Relaxed point defects in Gd3ZnCu2Sb4 (I-42d)

Each is one defect in a periodic cell, named by the atoms that it adds and removes. Nearby atoms may have rearranged, and its site needn't be the most stable one. Unless it was free, the lattice is the bulk crystal's, which may come from another functional.

One interstitial H atom (Cu8Gd12HSb16Zn4, net moment 30 μB), relaxed in r2SCAN with the lattice free:
41
Lattice="0.0911 -0.0796 9.7515 -9.7172 0.0618 -0.0915 0.0615 -9.7018 0.0795" pbc="T T T"
Zn -4.845 -4.808 0.004
Gd 0.06 -9.665 0.081
Sb -3.158 -0.739 0.411
Sb -6.475 -8.865 0.517
Cu -8.465 -7.197 1.204
Gd -3.624 -7.235 1.192
Gd -6.017 -2.383 1.275
Cu -1.204 -2.378 1.261
Sb -6.528 -5.582 2.03
Sb -3.159 -4.004 2.036
Gd 0.014 -4.824 2.452
Zn -4.814 -9.666 2.556
Sb -0.901 -7.948 2.723
Sb -8.89 -1.607 2.835
Cu -2.457 -6.005 3.622
Gd -7.366 -8.362 3.699
Cu -7.248 -3.592 3.663
Gd -2.355 -1.082 3.68
Sb -4.049 -7.983 4.489
Sb -5.545 -1.683 4.505
H -9.17 -8.228 4.918
Gd -4.801 -4.841 4.91
Zn -9.53 -0.157 5.029
Sb -7.931 -5.622 5.288
Sb -1.606 -4.092 5.279
Gd -1.175 -7.352 5.913
Cu -5.996 -7.311 6.145
Cu -3.514 -2.452 6.089
Gd -8.263 -2.464 6.185
Sb -1.613 -0.819 6.948
Sb -7.736 -9.047 7.111
Zn 0.05 -4.956 7.311
Gd -4.741 -0.046 7.361
Sb -3.964 -6.565 7.742
Sb -5.486 -3.206 7.757
Cu -2.266 -8.492 8.546
Gd -7.206 -6.085 8.524
Gd -2.299 -3.681 8.544
Cu -7.105 -1.291 8.637
Sb -0.653 -6.59 9.35
Sb -8.817 -3.179 9.343
